Relaxed structures from a DFT study of these cases:
- (1-ethyl-1,4-cyclohexadiene)(ethylbenzene)ruthenium adsorbed on a full inhibitor layer of acetic acid (bound by AcOH + OH* → C2H3O2* + H2O; 3.4 per nm²) on amorphous SiO2 with 4.1 OH per nm²
- the reaction [C2H3O2]* + Ru(PhEt)(Et-chd) → [C2H3O2]Ru(PhEt)* + Et-chd (Ru(PhEt)(Et-chd) = (1-ethyl-1,4-cyclohexadiene)(ethylbenzene)ruthenium) at a full inhibitor layer of acetic acid (bound by AcOH + OH* → C2H3O2* + H2O; 3.4 per nm²) on amorphous SiO2 with 4.1 OH per nm²
- the reaction O-H* + Ru(PhEt)(Et-chd) → O-Ru(PhEt)(Et-chd·H)* (Ru(PhEt)(Et-chd) = (1-ethyl-1,4-cyclohexadiene)(ethylbenzene)ruthenium) at a full inhibitor layer of acetic acid (bound by AcOH + OH* → C2H3O2* + H2O; 3.4 per nm²) on amorphous SiO2 with 4.1 OH per nm²
- the reaction Ru(PhEt)(Et-chd) → Ru(PhEt)* + Et-chd (Ru(PhEt)(Et-chd) = (1-ethyl-1,4-cyclohexadiene)(ethylbenzene)ruthenium) at a full inhibitor layer of acetic acid (bound by AcOH + OH* → C2H3O2* + H2O; 3.4 per nm²) on amorphous SiO2 with 4.1 OH per nm²
- (1-ethyl-1,4-cyclohexadiene)(ethylbenzene)ruthenium adsorbed on a full inhibitor layer of acetic acid (bound by AcOH + OH* → C2H3O2* + H2O; 3.4 per nm²), less one molecule per cell, on amorphous SiO2 with 4.1 OH per nm²
- the reaction O-H* + Ru(PhEt)(Et-chd) → O-Ru(PhEt)(Et-chd·H)* (Ru(PhEt)(Et-chd) = (1-ethyl-1,4-cyclohexadiene)(ethylbenzene)ruthenium) at a full inhibitor layer of acetic acid (bound by AcOH + OH* → C2H3O2* + H2O; 3.4 per nm²), less one molecule per cell, on amorphous SiO2 with 4.1 OH per nm²
- the reaction [C2H3O2]* + Ru(PhEt)(Et-chd) → [C2H3O2]Ru(PhEt)* + Et-chd (Ru(PhEt)(Et-chd) = (1-ethyl-1,4-cyclohexadiene)(ethylbenzene)ruthenium) at a full inhibitor layer of acetic acid (bound by AcOH + OH* → C2H3O2* + H2O; 3.4 per nm²), less one molecule per cell, on amorphous SiO2 with 4.1 OH per nm²
- the reaction Ru(PhEt)(Et-chd) → Ru(PhEt)* + Et-chd (Ru(PhEt)(Et-chd) = (1-ethyl-1,4-cyclohexadiene)(ethylbenzene)ruthenium) at a full inhibitor layer of acetic acid (bound by AcOH + OH* → C2H3O2* + H2O; 3.4 per nm²), less one molecule per cell, on amorphous SiO2 with 4.1 OH per nm²

They can include metastable forms and reference structures, such as a clean host or a free molecule. Learned potentials proposed many of the starting structures, and made any amorphous part.

A slab (C24H42O64RuSi29), relaxed in r2SCAN+rVV10 with the first 34 atoms held:
160
Lattice="12.0481 0 0 -0.1842 12.0409 0 0 0 30" pbc="T T F"
H 6.495 8.504 6
H 1.397 2.37 6.221
H 5.891 4.253 6.189
H 11.44 11.547 6.235
O 0.269 11.591 6.618
O 0.771 2.226 6.933
O 8.161 3.645 7.092
H 10.633 4.226 7.212
Si 6.606 3.958 7.436
Si 6.571 8.685 7.449
Si 0.771 0.764 7.654
O 7.192 10.182 7.744
H 2.94 4.14 7.884
Si 9.444 3.98 8.027
O 5.941 2.668 8.148
O 7.549 7.546 8.092
O 5.076 8.57 8.086
O 2.237 0.405 8.21
O 6.488 5.182 8.481
O 9.145 0.083 8.704
O 11.695 0.874 8.784
O 9.067 5.368 8.81
O 3.884 10.753 8.875
O 9.703 2.679 8.951
Si 7.654 6.183 8.968
Si 7.948 10.878 9.001
Si 3.326 0.06 9.346
Si 10.2 1.178 9.301
Si 4.285 9.267 9.312
O 8.806 9.659 9.647
O 2.968 8.441 9.835
O 6.863 11.426 10.101
O 5.329 9.28 10.562
O 2.308 11.819 10.685
Si 3.006 4.29 9.324
O 3.016 5.886 9.456
O 4.468 1.162 9.657
Si 5.352 2.515 9.654
O 4.37 3.742 9.991
O 1.789 3.579 10.123
O 7.319 6.452 10.523
Si 2.852 7.019 10.56
O 6.53 2.63 10.76
O 10.321 1.094 10.902
O 1.39 6.799 11.236
Si 9.186 9.501 11.232
O 11.71 3.277 11.51
Si 1.273 3.299 11.636
O 4.128 7.028 11.577
O 10.636 10.067 11.591
O 9.017 3.183 11.733
O 9.025 7.975 11.728
Si 7.083 11.488 11.716
Si 10.429 2.37 11.912
Si 4.983 8.388 11.916
Si 7.585 2.455 11.97
Si 7.698 7.081 11.953
Si 1.976 0.276 12.13
O 7.895 0.875 12.08
O 8.132 10.347 12.102
O 1.941 1.914 12.194
O 0.304 11.804 12.381
O 6.414 7.924 12.52
O 1.694 4.578 12.587
Si 1.15 6.114 12.685
O 5.839 11.276 12.738
O 4.005 9.229 12.889
Si 11.35 10.668 12.918
O 8.05 5.932 13.027
O 2.722 11.588 13.248
O 11.683 6.106 13.285
O 10.701 1.867 13.39
O 7.017 2.862 13.434
O 0.126 9.374 13.478
H 5.772 5.492 13.572
O 1.896 7.179 13.678
Si 3.341 10.258 13.95
O 10.373 11.367 14.012
H 4.281 6.068 14.378
Si 1.101 8.446 14.371
Si 5.869 11.378 14.38
H 2.881 2.06 14.541
C 5.221 5.537 14.506
Si 8.537 5.647 14.535
Si 10.31 0.873 14.613
O 9.12 4.153 14.647
O 6.124 0.871 14.808
Si 7.315 1.96 14.77
H 2.651 4.472 14.83
H 5.003 4.508 14.805
O 8.699 1.157 14.857
Si 11.317 6.388 14.853
O 2.268 9.446 14.87
O 7.097 10.426 14.925
O 4.493 10.765 14.948
O 9.739 6.669 14.973
O 0.11 7.672 15.423
C 2.777 2.48 15.533
H 9.278 3.819 15.56
O 11.782 5.017 15.644
O 7.346 5.955 15.614
C 5.993 6.163 15.619
C 2.692 3.835 15.703
O 11.1 1.227 15.908
H 8.964 8.991 15.892
O 6.956 2.894 16.083
H 0.471 10.724 16.239
C 7.369 10.361 16.268
O 5.508 6.767 16.536
H 3.296 0.654 16.553
H 7.494 8.286 16.563
C 8.162 9.15 16.613
C 2.813 1.613 16.67
H 10.133 11.022 16.816
C 11.691 4.595 16.923
H 2.861 10.775 16.926
Ru 0.729 1.348 17.038
C 2.718 4.426 16.99
O 6.958 11.19 17.038
H 2.763 5.505 17.072
C 0.201 11.287 17.13
C 7.614 3.295 17.176
O -0.021 3.477 17.231
O 8.815 3.48 17.192
H 10.139 5.864 17.638
H 8.553 9.241 17.622
C 10.833 11.106 17.645
C 11.164 5.593 17.904
H 11.769 6.503 17.866
C 2.663 2.207 17.97
H 5.95 4.264 18.049
C 2.568 10.911 17.967
H 9.916 0.895 18.071
C 2.702 3.633 18.111
H 1.765 8.903 18.134
C 1.224 11.574 18.06
H 10.792 10.15 18.188
C 6.699 3.519 18.33
H 3.349 11.511 18.448
H 6.159 2.594 18.543
H 3.482 9.025 18.539
C 10.633 0.242 18.569
C 2.517 9.528 18.626
H 2.94 1.632 18.845
C 11.909 0.991 18.9
H 11.175 5.168 18.903
H 3.803 6.048 19.112
H 7.258 3.851 19.199
H 2.053 6.231 19.155
C 0.902 0.012 19.404
H 11.777 1.913 19.468
C 2.734 4.195 19.503
H 9.98 11.918 19.494
C 2.894 5.704 19.611
H 2.259 9.593 19.686
H 1.697 0.487 19.981
H 1.813 3.878 20.011
H 0.299 11.244 20.029
H 3.542 3.697 20.054
H 2.946 6.012 20.656

A slab (C8H20O64Si29), relaxed in r2SCAN+rVV10 with the first 34 atoms held:
121
Lattice="12.0481 0 0 -0.1842 12.0409 0 0 0 27.5" pbc="T T F"
H 6.495 8.504 6
H 1.397 2.37 6.221
H 5.891 4.253 6.189
H 11.44 11.547 6.235
O 0.269 11.591 6.618
O 0.771 2.226 6.933
O 8.161 3.645 7.092
H 10.633 4.226 7.212
Si 6.606 3.958 7.436
Si 6.571 8.685 7.449
Si 0.771 0.764 7.654
O 7.192 10.182 7.743
H 2.94 4.14 7.884
Si 9.444 3.98 8.027
O 5.941 2.668 8.148
O 7.549 7.546 8.092
O 5.076 8.57 8.086
O 2.237 0.405 8.21
O 6.488 5.182 8.481
O 9.145 0.083 8.704
O 11.695 0.874 8.784
O 9.067 5.368 8.81
O 3.884 10.753 8.875
O 9.703 2.679 8.951
Si 7.654 6.183 8.968
Si 7.948 10.878 9
Si 3.326 0.06 9.347
Si 10.2 1.178 9.301
Si 4.285 9.267 9.312
O 8.806 9.659 9.647
O 2.968 8.441 9.835
O 6.863 11.426 10.101
O 5.329 9.28 10.562
O 2.308 11.819 10.685
Si 2.999 4.298 9.33
O 3.006 5.894 9.468
O 4.471 1.163 9.661
Si 5.352 2.521 9.657
O 4.366 3.745 9.987
O 1.788 3.599 10.152
O 7.308 6.463 10.519
Si 2.855 7.025 10.58
O 6.529 2.658 10.771
O 10.331 1.091 10.903
Si 9.203 9.477 11.216
O 1.419 6.8 11.298
O 10.691 9.999 11.48
O 11.729 3.266 11.567
O 4.14 7.036 11.584
Si 1.297 3.312 11.674
O 9.007 7.966 11.743
Si 7.105 11.479 11.714
O 9.041 3.168 11.757
Si 10.45 2.351 11.929
Si 4.972 8.408 11.921
Si 7.595 2.461 11.97
Si 7.666 7.082 11.962
Si 2.003 0.291 12.133
O 7.891 0.881 12.055
O 8.2 10.379 12.094
O 1.97 1.924 12.214
O 0.317 11.82 12.331
O 6.408 7.965 12.523
O 1.707 4.574 12.643
Si 1.179 6.116 12.754
Si 11.437 10.594 12.783
O 5.883 11.247 12.756
O 3.984 9.247 12.883
O 7.952 5.922 13.037
O 11.705 6.136 13.325
O 0.284 9.348 13.294
O 2.737 11.608 13.258
O 10.731 1.789 13.404
O 7.057 2.842 13.461
O 1.937 7.161 13.759
O 10.403 11.219 13.88
H 5.605 4.769 14.001
Si 3.346 10.276 13.966
H 5.231 6.471 14.201
Si 1.141 8.472 14.354
Si 5.896 11.354 14.4
Si 10.268 0.671 14.473
O 9.246 4.206 14.513
Si 8.552 5.661 14.513
O 8.695 0.993 14.732
C 5.226 5.506 14.71
O 6.124 0.858 14.823
Si 7.357 1.888 14.755
Si 11.273 6.515 14.864
O 9.686 6.773 14.871
O 2.269 9.489 14.894
H 4.212 5.259 15.011
O 7.148 10.44 14.952
O 4.524 10.738 14.955
H 9.515 3.813 15.365
O 0.038 7.839 15.368
O 7.427 5.828 15.683
H 9.442 9.527 15.719
O 11.784 5.225 15.764
O 11.061 0.786 15.872
C 6.1 5.586 15.919
O 7.258 2.778 16.139
C 7.644 10.535 16.228
H 10.682 1.429 16.485
H 8.223 8.508 16.451
C 8.678 9.499 16.496
O 9.357 2.941 16.909
O 7.256 11.377 16.996
C 8.156 2.926 17.129
H 0.279 3.167 17.136
C 11.546 5.153 17.11
O 5.721 5.494 17.051
H 9.12 9.656 17.475
O 10.794 5.917 17.654
C 0.286 4.064 17.754
H 1.325 4.392 17.832
H 6.893 3.998 18.409
C 7.531 3.112 18.458
H 6.886 2.258 18.671
H 11.944 3.861 18.746
H 8.293 3.228 19.221

A slab (C8H20O64Si29), relaxed in r2SCAN+rVV10 with the first 34 atoms held:
121
Lattice="12.0481 0 0 -0.1842 12.0409 0 0 0 27.5" pbc="T T F"
H 6.495 8.504 6
H 1.397 2.37 6.221
H 5.891 4.253 6.189
H 11.44 11.547 6.235
O 0.269 11.591 6.618
O 0.771 2.226 6.933
O 8.161 3.645 7.092
H 10.633 4.226 7.212
Si 6.606 3.958 7.436
Si 6.571 8.685 7.449
Si 0.771 0.764 7.654
O 7.192 10.182 7.743
H 2.94 4.14 7.884
Si 9.444 3.98 8.027
O 5.941 2.668 8.148
O 7.549 7.546 8.092
O 5.076 8.57 8.086
O 2.237 0.405 8.21
O 6.488 5.182 8.481
O 9.145 0.083 8.704
O 11.695 0.874 8.784
O 9.067 5.368 8.81
O 3.884 10.753 8.875
O 9.703 2.679 8.951
Si 7.654 6.183 8.968
Si 7.948 10.878 9
Si 3.326 0.06 9.347
Si 10.2 1.178 9.301
Si 4.285 9.267 9.312
O 8.806 9.659 9.647
O 2.968 8.441 9.835
O 6.863 11.426 10.101
O 5.329 9.28 10.562
O 2.308 11.819 10.685
Si 2.999 4.299 9.33
O 3.006 5.894 9.468
O 4.471 1.164 9.661
Si 5.352 2.521 9.657
O 4.366 3.745 9.987
O 1.788 3.601 10.154
O 7.308 6.463 10.519
Si 2.855 7.025 10.58
O 6.531 2.658 10.77
O 10.332 1.09 10.904
Si 9.204 9.478 11.215
O 1.421 6.799 11.301
O 10.691 10.001 11.481
O 11.731 3.264 11.57
O 4.142 7.036 11.584
Si 1.298 3.312 11.675
O 9.007 7.966 11.741
Si 7.105 11.478 11.713
O 9.042 3.168 11.757
Si 10.451 2.351 11.93
Si 4.973 8.408 11.92
Si 7.595 2.462 11.968
Si 7.667 7.082 11.961
Si 2.004 0.291 12.133
O 7.89 0.881 12.056
O 8.201 10.379 12.093
O 1.973 1.925 12.214
O 0.318 11.822 12.333
O 6.409 7.965 12.523
O 1.71 4.573 12.645
Si 1.183 6.115 12.757
Si 11.438 10.595 12.784
O 5.884 11.243 12.756
O 3.983 9.247 12.882
O 7.952 5.922 13.038
O 11.71 6.133 13.33
O 0.287 9.347 13.289
O 2.74 11.609 13.258
O 10.728 1.788 13.406
O 7.057 2.844 13.458
O 1.941 7.162 13.761
O 10.406 11.22 13.885
H 5.613 4.782 14.014
Si 3.348 10.277 13.965
H 5.241 6.486 14.202
Si 1.143 8.474 14.353
Si 5.897 11.352 14.398
Si 10.264 0.671 14.476
O 9.245 4.212 14.52
Si 8.554 5.668 14.514
O 8.691 0.994 14.734
C 5.233 5.525 14.717
O 6.12 0.859 14.814
Si 7.352 1.889 14.751
Si 11.273 6.521 14.865
O 9.687 6.784 14.862
O 2.27 9.491 14.894
H 4.219 5.282 15.017
O 7.15 10.441 14.954
O 4.526 10.735 14.954
H 9.505 3.817 15.374
O 0.04 7.845 15.367
O 7.434 5.844 15.686
O 11.777 5.237 15.779
H 9.478 9.596 15.819
O 11.051 0.79 15.879
C 6.107 5.612 15.927
O 7.246 2.781 16.133
C 7.625 10.536 16.238
H 8.239 8.505 16.388
H 10.665 1.43 16.49
C 8.655 9.503 16.529
O 9.338 2.938 16.918
O 7.229 11.385 16.994
C 8.136 2.922 17.13
C 11.51 5.178 17.119
O 5.728 5.532 17.06
H 0.205 3.181 17.205
H 9.018 9.617 17.546
O 10.738 5.941 17.636
C 0.238 4.098 17.793
H 1.285 4.406 17.846
H 6.867 3.989 18.41
C 7.501 3.1 18.455
H 6.852 2.246 18.655
H 11.903 3.934 18.795
H 8.257 3.205 19.226

A slab (C16H30O64RuSi29), relaxed in r2SCAN+rVV10 with the first 34 atoms held:
140
Lattice="12.0481 0 0 -0.1842 12.0409 0 0 0 30" pbc="T T F"
H 6.495 8.504 6
H 1.397 2.37 6.221
H 5.891 4.253 6.189
H 11.44 11.547 6.235
O 0.269 11.591 6.618
O 0.771 2.226 6.933
O 8.161 3.645 7.092
H 10.633 4.226 7.212
Si 6.606 3.958 7.436
Si 6.571 8.685 7.449
Si 0.771 0.764 7.654
O 7.192 10.182 7.744
H 2.94 4.14 7.884
Si 9.444 3.98 8.027
O 5.941 2.668 8.148
O 7.549 7.546 8.092
O 5.076 8.57 8.086
O 2.237 0.405 8.21
O 6.488 5.182 8.481
O 9.145 0.083 8.704
O 11.695 0.874 8.784
O 9.067 5.368 8.81
O 3.884 10.753 8.875
O 9.703 2.679 8.951
Si 7.654 6.183 8.968
Si 7.948 10.878 9.001
Si 3.326 0.06 9.346
Si 10.2 1.178 9.301
Si 4.285 9.267 9.312
O 8.806 9.659 9.647
O 2.968 8.441 9.835
O 6.863 11.426 10.101
O 5.329 9.28 10.562
O 2.308 11.819 10.685
Si 2.997 4.298 9.333
O 3.005 5.893 9.477
O 4.471 1.164 9.662
Si 5.351 2.522 9.655
O 4.365 3.745 9.987
O 1.789 3.6 10.161
O 7.322 6.46 10.523
Si 2.855 7.027 10.585
O 6.537 2.667 10.757
O 10.328 1.08 10.904
Si 9.208 9.491 11.217
O 1.418 6.802 11.305
O 10.697 10.017 11.481
O 11.736 3.244 11.581
O 4.139 7.045 11.591
O 9.049 3.165 11.743
Si 1.302 3.306 11.683
O 9.02 7.977 11.74
Si 7.096 11.479 11.709
Si 10.449 2.337 11.934
Si 4.986 8.409 11.925
Si 7.596 2.474 11.959
Si 7.687 7.086 11.962
Si 2.018 0.289 12.14
O 7.863 0.888 12.069
O 8.205 10.394 12.09
O 1.989 1.923 12.222
O 0.333 11.822 12.358
O 6.422 7.96 12.517
O 1.697 4.575 12.652
O 5.851 11.218 12.712
Si 1.172 6.119 12.76
Si 11.431 10.605 12.794
O 4.011 9.235 12.918
O 7.988 5.932 13.043
O 11.7 6.152 13.34
O 0.276 9.353 13.302
O 2.766 11.603 13.26
O 10.704 1.776 13.413
O 7.071 2.894 13.441
H 5.625 4.869 13.85
O 1.938 7.165 13.762
O 10.394 11.221 13.888
Si 3.36 10.272 13.978
H 5.233 6.545 14.2
Si 1.135 8.475 14.352
Si 5.921 11.353 14.354
Si 10.225 0.663 14.483
Si 8.557 5.662 14.529
O 9.253 4.209 14.55
C 5.225 5.536 14.615
O 6.063 0.889 14.671
O 8.658 1.007 14.742
Si 7.313 1.892 14.712
H 4.208 5.25 14.869
Si 11.274 6.522 14.884
O 9.685 6.771 14.919
O 2.269 9.491 14.896
O 7.12 10.438 14.921
O 4.535 10.747 14.993
H 9.456 3.799 15.413
O 0.051 7.843 15.386
O 7.394 5.807 15.67
O 11.804 5.226 15.766
C 6.074 5.514 15.843
O 11.015 0.793 15.887
O 7.183 2.757 16.108
H 8.432 8.662 16.427
C 7.1 10.346 16.378
H 10.605 1.411 16.504
H 9.235 10.238 16.461
C 8.366 9.675 16.822
H 3.682 7.509 16.932
O 6.711 11.488 16.942
O 9.252 2.922 16.951
O 5.664 5.305 16.953
C 8.047 2.845 17.13
H 0.242 3.101 17.051
C 11.572 5.111 17.107
Ru 5.246 10.078 17.217
H 2.258 9.505 17.369
C 4.013 8.268 17.63
C 0.286 3.973 17.701
O 10.846 5.871 17.69
H 1.337 4.265 17.777
C 3.196 9.402 17.898
H 8.405 9.636 17.91
H 5.923 7.323 18.039
C 5.282 8.171 18.238
C 7.377 2.867 18.451
H 6.655 3.686 18.454
H 6.821 1.934 18.562
H 11.949 3.748 18.69
C 3.593 10.418 18.781
H 2.956 11.275 18.953
C 5.731 9.234 19.075
H 8.106 2.983 19.247
C 4.911 10.385 19.316
H 7.407 11.662 19.371
H 6.731 9.195 19.486
H 5.195 0.418 19.702
C 5.394 11.539 20.155
C 6.903 11.64 20.339
H 7.339 0.511 20.881
H 7.297 10.803 20.917
H 4.907 11.463 21.136

A slab (C8H20O64Si29), relaxed in r2SCAN+rVV10 with the first 34 atoms held:
121
Lattice="12.0481 0 0 -0.1842 12.0409 0 0 0 27.5" pbc="T T F"
H 6.495 8.504 6
H 1.397 2.37 6.221
H 5.891 4.253 6.189
H 11.44 11.547 6.235
O 0.269 11.591 6.618
O 0.771 2.226 6.933
O 8.161 3.645 7.092
H 10.633 4.226 7.212
Si 6.606 3.958 7.436
Si 6.571 8.685 7.449
Si 0.771 0.764 7.654
O 7.192 10.182 7.743
H 2.94 4.14 7.884
Si 9.444 3.98 8.027
O 5.941 2.668 8.148
O 7.549 7.546 8.092
O 5.076 8.57 8.086
O 2.237 0.405 8.21
O 6.488 5.182 8.481
O 9.145 0.083 8.704
O 11.695 0.874 8.784
O 9.067 5.368 8.81
O 3.884 10.753 8.875
O 9.703 2.679 8.951
Si 7.654 6.183 8.968
Si 7.948 10.878 9
Si 3.326 0.06 9.347
Si 10.2 1.178 9.301
Si 4.285 9.267 9.312
O 8.806 9.659 9.647
O 2.968 8.441 9.835
O 6.863 11.426 10.101
O 5.329 9.28 10.562
O 2.308 11.819 10.685
Si 3.002 4.298 9.327
O 3.008 5.892 9.468
O 4.471 1.164 9.662
Si 5.352 2.522 9.656
O 4.369 3.747 9.988
O 1.791 3.58 10.133
O 7.313 6.463 10.517
Si 2.846 7.023 10.579
O 6.54 2.664 10.758
O 10.339 1.101 10.906
Si 9.2 9.494 11.218
O 1.407 6.777 11.289
O 10.683 10.025 11.499
O 11.743 3.277 11.571
O 4.132 7.039 11.586
Si 1.314 3.31 11.661
O 9.014 7.98 11.737
Si 7.1 11.495 11.713
O 9.048 3.183 11.76
Si 10.459 2.367 11.926
Si 4.975 8.404 11.926
Si 7.598 2.477 11.963
Si 7.679 7.09 11.951
Si 2.008 0.287 12.136
O 7.896 0.896 12.053
O 8.188 10.386 12.094
O 1.973 1.92 12.211
O 0.323 11.816 12.358
O 6.412 7.947 12.519
O 1.755 4.57 12.613
O 5.87 11.281 12.746
Si 1.217 6.104 12.765
Si 11.411 10.618 12.813
O 4.002 9.254 12.892
O 8.005 5.928 13.015
O 2.748 11.608 13.256
O 10.73 1.825 13.414
O 7.045 2.884 13.44
O 11.753 6.063 13.379
O 0.202 9.357 13.378
O 1.953 7.231 13.69
H 5.41 5.253 13.795
O 10.371 11.27 13.891
Si 3.36 10.279 13.972
Si 1.143 8.481 14.364
Si 5.885 11.393 14.39
Si 10.23 0.719 14.48
Si 8.544 5.696 14.515
O 9.176 4.21 14.605
O 8.664 1.058 14.735
Si 7.321 1.944 14.746
H 4.1 6.092 14.683
O 6.097 0.902 14.804
C 5.059 5.589 14.774
Si 11.303 6.482 14.893
O 9.717 6.764 14.901
O 2.264 9.509 14.895
O 7.165 10.507 14.918
O 4.525 10.767 14.96
H 9.641 3.965 15.417
H 4.952 4.693 15.389
C 6.069 6.495 15.391
O 0.102 7.774 15.406
O 1.647 5.018 15.545
O 7.31 5.896 15.56
H 9.413 9.559 15.685
O 5.886 7.612 15.774
O 10.988 0.853 15.901
O 11.507 5.226 15.969
O 7.161 2.832 16.128
C 0.678 4.653 16.163
C 7.608 10.555 16.209
H 8.184 8.55 16.431
H 10.503 1.417 16.521
C 8.657 9.533 16.47
H 0.439 2.616 16.611
O 7.169 11.349 17.002
O 9.202 2.862 17.073
C 8.001 3.039 17.148
C 0.65 3.542 17.154
H 9.104 9.698 17.446
H 1.627 3.443 17.619
H 11.913 3.683 17.894
H 6.802 4.483 18.113
C 7.298 3.543 18.361
H 6.523 2.831 18.65
H 8.003 3.692 19.172

A slab (C16H30O64RuSi29), relaxed in r2SCAN+rVV10 with the first 34 atoms held:
140
Lattice="12.0481 0 0 -0.1842 12.0409 0 0 0 30" pbc="T T F"
H 6.495 8.504 6
H 1.397 2.37 6.221
H 5.891 4.253 6.189
H 11.44 11.547 6.235
O 0.269 11.591 6.618
O 0.771 2.226 6.933
O 8.161 3.645 7.092
H 10.633 4.226 7.212
Si 6.606 3.958 7.436
Si 6.571 8.685 7.449
Si 0.771 0.764 7.654
O 7.192 10.182 7.744
H 2.94 4.14 7.884
Si 9.444 3.98 8.027
O 5.941 2.668 8.148
O 7.549 7.546 8.092
O 5.076 8.57 8.086
O 2.237 0.405 8.21
O 6.488 5.182 8.481
O 9.145 0.083 8.704
O 11.695 0.874 8.784
O 9.067 5.368 8.81
O 3.884 10.753 8.875
O 9.703 2.679 8.951
Si 7.654 6.183 8.968
Si 7.948 10.878 9.001
Si 3.326 0.06 9.346
Si 10.2 1.178 9.301
Si 4.285 9.267 9.312
O 8.806 9.659 9.647
O 2.968 8.441 9.835
O 6.863 11.426 10.101
O 5.329 9.28 10.562
O 2.308 11.819 10.685
Si 3.005 4.301 9.328
O 3.018 5.896 9.464
O 4.473 1.163 9.662
Si 5.357 2.519 9.665
O 4.37 3.744 9.989
O 1.787 3.601 10.139
O 7.296 6.472 10.509
Si 2.849 7.022 10.578
O 6.52 2.645 10.804
O 10.332 1.107 10.908
Si 9.217 9.485 11.207
O 1.407 6.775 11.282
O 10.698 10.031 11.462
O 11.722 3.284 11.557
O 4.134 7.036 11.586
Si 1.294 3.321 11.659
O 9.023 7.971 11.718
Si 7.113 11.467 11.717
O 9.021 3.171 11.816
Si 10.445 2.369 11.93
Si 7.67 7.104 11.936
Si 4.966 8.406 11.923
Si 7.58 2.437 12.012
Si 2.017 0.301 12.132
O 7.913 0.864 12.053
O 8.211 10.369 12.094
O 1.962 1.933 12.204
O 0.338 11.816 12.343
O 6.412 7.972 12.514
O 1.711 4.575 12.629
Si 1.191 6.117 12.761
Si 11.43 10.612 12.779
O 5.912 11.23 12.782
O 3.972 9.261 12.864
O 7.998 5.942 12.998
O 0.197 9.331 13.328
O 2.764 11.636 13.254
O 10.738 1.843 13.422
O 11.714 6.11 13.354
O 7.035 2.756 13.517
H 5.537 5.317 13.508
O 1.942 7.227 13.69
O 10.409 11.272 13.863
Si 3.345 10.284 13.956
Si 1.135 8.485 14.343
Si 5.931 11.234 14.429
Si 10.283 0.708 14.479
C 5.206 5.353 14.549
H 4.121 5.425 14.579
Si 8.39 5.954 14.564
O 8.719 0.996 14.773
Si 7.349 1.83 14.826
Si 11.245 6.553 14.855
O 9.677 6.914 14.855
O 2.225 9.541 14.865
O 7.16 10.288 14.93
O 6.204 0.709 14.957
H 5.515 4.407 15.01
O 8.832 4.444 14.953
O 4.515 10.713 14.955
C 5.782 6.497 15.302
O 7.158 6.574 15.43
O 0.085 7.804 15.395
H 9.562 9.521 15.428
H 9.596 4.36 15.538
O 1.525 5.081 15.565
O 11.06 0.859 15.89
O 11.371 5.267 15.917
O 5.09 7.286 15.941
C 7.58 9.815 16.149
O 7.153 2.707 16.208
C 0.545 4.696 16.151
C 9.053 9.843 16.334
H 10.543 1.394 16.514
H 0.355 2.653 16.572
H 9.396 10.86 16.551
O 6.825 9.39 17.007
C 0.504 3.581 17.132
O 9.174 2.663 17.204
C 8.027 3.059 17.165
H 9.32 9.2 17.169
H 2.203 7.731 17.316
Ru 4.969 8.589 17.517
H 2.37 10.244 17.459
H 1.463 3.516 17.637
H 7.199 4.948 17.648
H 3.304 5.572 17.677
H 11.732 3.687 17.839
C 2.922 8.195 17.986
C 3.031 9.61 18.037
C 7.421 4 18.15
H 6.47 3.604 18.506
C 3.579 5.851 18.699
C 3.765 7.34 18.773
C 4.088 10.149 18.797
H 4.294 11.212 18.764
H 4.535 5.364 18.917
H 8.101 4.174 18.978
H 1.538 5.797 19.445
C 4.934 9.302 19.582
H 2.421 4.28 19.679
C 2.514 5.368 19.686
C 4.725 7.907 19.657
H 5.763 9.748 20.119
H 5.326 7.281 20.307
H 2.764 5.676 20.703
